Relaxed surfaces of AlTi3Ga2 (P4/mmm)

Miller indices refer to the conventional cell with roughly a = 2.8 Å, c = 11.9 Å. A slab's termination, or an adsorbate's site, needn't be the most stable one. Unless it was free, the lattice is the bulk crystal's, which may come from another functional.

A (103) slab (4 Al, 8 Ga and 12 Ti atoms), relaxed in RPBE:
24
Lattice="2.8445 0 0 0 14.8246 0 0 0 21.7182" pbc="T T F"
Ga 0 0.016 7.217
Ga 0 4.898 7.211
Al 0 9.872 7.314
Ti 1.422 2.467 7.447
Ti 1.422 7.354 7.426
Ti 1.422 12.413 7.477
Ti 1.422 0.853 9.711
Ga 0 3.319 9.677
Ti 1.422 5.777 9.698
Al 0 8.274 9.683
Ti 1.422 10.769 9.738
Ga 0 13.233 9.712
Ga 0 1.679 12.006
Ti 1.422 4.143 11.98
Al 0 6.639 12.035
Ti 1.422 9.136 12.02
Ga 0 11.594 12.041
Ti 1.422 14.059 12.007
Ti 1.422 2.499 14.241
Ti 1.422 7.559 14.293
Ti 1.422 12.446 14.271
Al 0 5.041 14.404
Ga 0 0.072 14.501
Ga 0 10.014 14.508

A (103) slab with H added as an adsorbate (12 Al, 24 Ga, 1 H and 36 Ti atoms), relaxed in RPBE with the first 36 atoms held:
73
Lattice="8.5336 0 0 0 14.8246 0 0 0 21.7182" pbc="T T F"
Ga 0 0.016 5.967
Ga 2.845 0.016 5.967
Ga 5.689 0.016 5.967
Ga 0 4.898 5.961
Ga 2.845 4.898 5.961
Ga 5.689 4.898 5.961
Al 0 9.872 6.064
Al 2.845 9.872 6.064
Al 5.689 9.872 6.064
Ti 1.422 2.467 6.197
Ti 4.267 2.467 6.197
Ti 7.111 2.467 6.197
Ti 1.422 7.354 6.176
Ti 4.267 7.354 6.176
Ti 7.111 7.354 6.176
Ti 1.422 12.413 6.227
Ti 4.267 12.413 6.227
Ti 7.111 12.413 6.227
Ga 0 3.319 8.427
Ga 2.845 3.319 8.427
Ga 5.689 3.319 8.427
Ti 1.422 5.777 8.448
Ti 4.267 5.777 8.448
Ti 7.111 5.777 8.448
Al 0 8.274 8.433
Al 2.845 8.274 8.433
Al 5.689 8.274 8.433
Ti 1.422 0.853 8.461
Ti 4.267 0.853 8.461
Ti 7.111 0.853 8.461
Ti 1.422 10.769 8.488
Ti 4.267 10.769 8.488
Ti 7.111 10.769 8.488
Ga 0 13.233 8.462
Ga 2.845 13.233 8.462
Ga 5.689 13.233 8.462
Ti 4.267 4.119 10.737
Ga 0 1.667 10.76
Ga 2.841 1.666 10.77
Ga 5.693 1.666 10.77
Ti 1.417 4.137 10.75
Ti 7.116 4.137 10.75
Al 0 6.643 10.77
Al 2.845 6.625 10.792
Al 5.689 6.625 10.792
Ti 1.425 9.131 10.772
Ti 4.267 9.119 10.774
Ti 7.109 9.131 10.772
Ga 0 11.583 10.794
Ga 2.848 11.581 10.796
Ga 5.685 11.581 10.796
Ti 1.422 14.046 10.758
Ti 4.267 14.046 10.754
Ti 7.112 14.046 10.758
Ti 1.394 2.478 13.022
Ti 4.267 2.486 13.013
Ti 7.139 2.478 13.022
Ti 1.414 7.529 13.042
Ti 7.12 7.529 13.042
Ti 1.424 12.424 13.026
Ti 4.267 12.444 13.034
Ti 7.109 12.424 13.026
Al 0 5.041 13.146
Ti 4.267 7.547 13.055
Ga 0 0.033 13.234
Ga 2.838 0.063 13.232
Ga 5.696 0.063 13.232
Al 2.846 5.021 13.163
Al 5.688 5.021 13.163
Ga 0 9.996 13.257
Ga 2.85 9.997 13.257
Ga 5.684 9.997 13.257
H 0 3.278 14.091

A (103) slab with H added as an adsorbate (12 Al, 24 Ga, 1 H and 36 Ti atoms), relaxed in RPBE with the first 36 atoms held:
73
Lattice="8.5336 0 0 0 14.8246 0 0 0 21.7182" pbc="T T F"
Ga 0 0.016 5.967
Ga 2.845 0.016 5.967
Ga 5.689 0.016 5.967
Ga 0 4.898 5.961
Ga 2.845 4.898 5.961
Ga 5.689 4.898 5.961
Al 0 9.872 6.064
Al 2.845 9.872 6.064
Al 5.689 9.872 6.064
Ti 1.422 2.467 6.197
Ti 4.267 2.467 6.197
Ti 7.111 2.467 6.197
Ti 1.422 7.354 6.176
Ti 4.267 7.354 6.176
Ti 7.111 7.354 6.176
Ti 1.422 12.413 6.227
Ti 4.267 12.413 6.227
Ti 7.111 12.413 6.227
Ga 0 3.319 8.427
Ga 2.845 3.319 8.427
Ga 5.689 3.319 8.427
Ti 1.422 5.777 8.448
Ti 4.267 5.777 8.448
Ti 7.111 5.777 8.448
Al 0 8.274 8.433
Al 2.845 8.274 8.433
Al 5.689 8.274 8.433
Ti 1.422 0.853 8.461
Ti 4.267 0.853 8.461
Ti 7.111 0.853 8.461
Ti 1.422 10.769 8.488
Ti 4.267 10.769 8.488
Ti 7.111 10.769 8.488
Ga 0 13.233 8.462
Ga 2.845 13.233 8.462
Ga 5.689 13.233 8.462
Ti 1.421 4.149 10.747
Ti 4.267 4.128 10.737
Ti 7.113 4.149 10.747
Ga 0 1.669 10.756
Ga 2.841 1.668 10.757
Ga 5.692 1.668 10.757
Al 0 6.635 10.768
Al 2.849 6.63 10.791
Al 5.684 6.63 10.791
Ti 1.421 9.12 10.773
Ti 4.267 9.116 10.775
Ti 7.113 9.12 10.773
Ga 0 11.581 10.793
Ga 2.845 11.578 10.796
Ga 5.689 11.578 10.796
Ti 1.422 14.046 10.76
Ti 4.267 14.045 10.765
Ti 7.111 14.046 10.76
Ti 1.426 2.466 13.001
Ti 4.267 2.46 12.998
Ti 7.108 2.466 13.001
Ti 1.425 12.424 13.03
Ti 4.267 12.41 13.037
Ti 7.109 12.424 13.03
Ti 1.397 7.52 13.053
Ti 4.267 7.541 13.062
Ti 7.136 7.52 13.053
Al 0 4.922 13.155
Al 2.852 5.015 13.159
Al 5.682 5.015 13.159
Ga 0 10.007 13.231
Ga 0 0.043 13.252
Ga 2.848 0.045 13.256
Ga 5.685 0.045 13.256
Ga 2.832 9.983 13.253
Ga 5.702 9.983 13.253
H 0 6.644 14.056

A (103) slab with H added as an adsorbate (12 Al, 24 Ga, 1 H and 36 Ti atoms), relaxed in RPBE with the first 36 atoms held:
73
Lattice="8.5336 0 0 0 14.8246 0 0 0 21.7182" pbc="T T F"
Ga 0 0.016 5.967
Ga 2.845 0.016 5.967
Ga 5.689 0.016 5.967
Ga 0 4.898 5.961
Ga 2.845 4.898 5.961
Ga 5.689 4.898 5.961
Al 0 9.872 6.064
Al 2.845 9.872 6.064
Al 5.689 9.872 6.064
Ti 1.422 2.467 6.197
Ti 4.267 2.467 6.197
Ti 7.111 2.467 6.197
Ti 1.422 7.354 6.176
Ti 4.267 7.354 6.176
Ti 7.111 7.354 6.176
Ti 1.422 12.413 6.227
Ti 4.267 12.413 6.227
Ti 7.111 12.413 6.227
Ga 0 3.319 8.427
Ga 2.845 3.319 8.427
Ga 5.689 3.319 8.427
Ti 1.422 5.777 8.448
Ti 4.267 5.777 8.448
Ti 7.111 5.777 8.448
Al 0 8.274 8.433
Al 2.845 8.274 8.433
Al 5.689 8.274 8.433
Ti 1.422 0.853 8.461
Ti 4.267 0.853 8.461
Ti 7.111 0.853 8.461
Ti 1.422 10.769 8.488
Ti 4.267 10.769 8.488
Ti 7.111 10.769 8.488
Ga 0 13.233 8.462
Ga 2.845 13.233 8.462
Ga 5.689 13.233 8.462
Ti 4.27 4.122 10.724
Ti 7.108 4.122 10.724
Ga 2.85 1.664 10.757
Ga 5.689 1.662 10.775
Ga 8.528 1.664 10.757
Ti 1.422 4.147 10.766
Al 2.847 6.628 10.797
Al 5.689 6.627 10.785
Al 8.531 6.628 10.797
Ti 1.422 9.116 10.772
Ti 4.266 9.122 10.769
Ti 7.112 9.122 10.769
Ga 0.003 11.578 10.798
Ga 2.841 11.578 10.798
Ga 5.689 11.58 10.795
Ti 4.267 14.041 10.76
Ti 7.111 14.041 10.76
Ti 1.422 14.05 10.766
Ti 1.422 2.433 12.984
Ti 4.256 2.49 13.011
Ti 7.122 2.49 13.011
Ti 4.289 7.554 13.039
Ti 7.09 7.554 13.039
Ti 1.422 12.429 13.036
Ti 4.269 12.42 13.032
Ti 7.11 12.42 13.032
Ti 1.422 7.476 13.061
Ga 5.689 0.055 13.245
Al 2.855 4.988 13.164
Al 5.689 5.026 13.162
Al 8.523 4.988 13.164
Ga 0.008 9.989 13.246
Ga 2.836 9.989 13.246
Ga 2.859 0.04 13.252
Ga 8.52 0.04 13.252
Ga 5.689 9.997 13.269
H 1.422 5.907 14.088

A (103) slab with N added as an adsorbate (12 Al, 24 Ga, 1 N and 36 Ti atoms), relaxed in RPBE with the first 36 atoms held:
73
Lattice="8.5336 0 0 0 14.8246 0 0 0 21.7182" pbc="T T F"
Ga 0 0.016 5.967
Ga 2.845 0.016 5.967
Ga 5.689 0.016 5.967
Ga 0 4.898 5.961
Ga 2.845 4.898 5.961
Ga 5.689 4.898 5.961
Al 0 9.872 6.064
Al 2.845 9.872 6.064
Al 5.689 9.872 6.064
Ti 1.422 2.467 6.197
Ti 4.267 2.467 6.197
Ti 7.111 2.467 6.197
Ti 1.422 7.354 6.176
Ti 4.267 7.354 6.176
Ti 7.111 7.354 6.176
Ti 1.422 12.413 6.227
Ti 4.267 12.413 6.227
Ti 7.111 12.413 6.227
Ga 0 3.319 8.427
Ga 2.845 3.319 8.427
Ga 5.689 3.319 8.427
Ti 1.422 5.777 8.448
Ti 4.267 5.777 8.448
Ti 7.111 5.777 8.448
Al 0 8.274 8.433
Al 2.845 8.274 8.433
Al 5.689 8.274 8.433
Ti 1.422 0.853 8.461
Ti 4.267 0.853 8.461
Ti 7.111 0.853 8.461
Ti 1.422 10.769 8.488
Ti 4.267 10.769 8.488
Ti 7.111 10.769 8.488
Ga 0 13.233 8.462
Ga 2.845 13.233 8.462
Ga 5.689 13.233 8.462
Ti 4.267 4.109 10.726
Ti 1.425 14.023 10.735
Ti 7.108 14.023 10.735
Ga 0 1.666 10.826
Ga 2.829 1.657 10.791
Ga 5.704 1.657 10.791
Ti 1.424 4.145 10.76
Ti 7.11 4.145 10.76
Al 0 6.625 10.769
Al 2.847 6.623 10.78
Al 5.686 6.623 10.78
Ti 1.422 9.12 10.768
Ti 4.267 9.117 10.769
Ti 7.111 9.12 10.768
Ga 0 11.565 10.794
Ga 2.851 11.569 10.794
Ga 5.682 11.569 10.794
Ti 4.267 14.046 10.768
Ti 4.267 2.47 13.022
Ti 1.409 7.486 13.031
Ti 7.124 7.486 13.031
Ti 1.431 12.407 13.017
Ti 4.267 12.425 13.041
Ti 7.102 12.407 13.017
Al 2.878 5.032 13.142
Al 5.655 5.032 13.142
Ti 4.267 7.544 13.05
Ga 0 14.798 13.123
Ti 1.41 2.534 13.176
Ti 7.124 2.534 13.176
Ga 2.829 0.045 13.269
Ga 5.705 0.045 13.269
Al 0 5.019 13.315
Ga 0 9.978 13.254
Ga 2.841 9.981 13.255
Ga 5.693 9.981 13.255
N 0 3.249 14.178

A (103) slab with N added as an adsorbate (12 Al, 24 Ga, 1 N and 36 Ti atoms), relaxed in RPBE with the first 36 atoms held:
73
Lattice="8.5336 0 0 0 14.8246 0 0 0 21.7182" pbc="T T F"
Ga 0 0.016 5.967
Ga 2.845 0.016 5.967
Ga 5.689 0.016 5.967
Ga 0 4.898 5.961
Ga 2.845 4.898 5.961
Ga 5.689 4.898 5.961
Al 0 9.872 6.064
Al 2.845 9.872 6.064
Al 5.689 9.872 6.064
Ti 1.422 2.467 6.197
Ti 4.267 2.467 6.197
Ti 7.111 2.467 6.197
Ti 1.422 7.354 6.176
Ti 4.267 7.354 6.176
Ti 7.111 7.354 6.176
Ti 1.422 12.413 6.227
Ti 4.267 12.413 6.227
Ti 7.111 12.413 6.227
Ga 0 3.319 8.427
Ga 2.845 3.319 8.427
Ga 5.689 3.319 8.427
Ti 1.422 5.777 8.448
Ti 4.267 5.777 8.448
Ti 7.111 5.777 8.448
Al 0 8.274 8.433
Al 2.845 8.274 8.433
Al 5.689 8.274 8.433
Ti 1.422 0.853 8.461
Ti 4.267 0.853 8.461
Ti 7.111 0.853 8.461
Ti 1.422 10.769 8.488
Ti 4.267 10.769 8.488
Ti 7.111 10.769 8.488
Ga 0 13.233 8.462
Ga 2.845 13.233 8.462
Ga 5.689 13.233 8.462
Ti 4.267 4.109 10.711
Ga 0 1.669 10.761
Ga 2.842 1.663 10.757
Ga 5.691 1.663 10.757
Ti 1.414 4.154 10.757
Ti 7.12 4.154 10.757
Al 0 6.633 10.768
Al 2.856 6.618 10.79
Al 5.677 6.618 10.79
Ti 1.418 9.128 10.78
Ti 4.267 9.115 10.786
Ti 7.116 9.128 10.78
Ga 0 11.589 10.788
Ga 2.846 11.574 10.795
Ga 5.687 11.574 10.795
Ti 4.267 14.043 10.764
Ti 1.425 14.053 10.759
Ti 7.108 14.053 10.759
Ti 1.429 2.461 13.002
Ti 4.267 2.452 13.003
Ti 7.104 2.461 13.002
Ti 1.44 12.429 13.02
Ti 4.267 12.396 13.04
Ti 7.094 12.429 13.02
Al 2.888 4.969 13.129
Al 5.646 4.969 13.129
Ti 1.461 7.463 13.139
Ti 4.267 7.528 13.082
Ti 7.073 7.463 13.139
Ga 0 10.068 13.141
Ga 0 0.042 13.248
Ga 2.851 0.041 13.253
Ga 5.682 0.041 13.253
Al 0 4.897 13.273
Ga 2.837 9.972 13.326
Ga 5.697 9.972 13.326
N 0 6.692 14.035
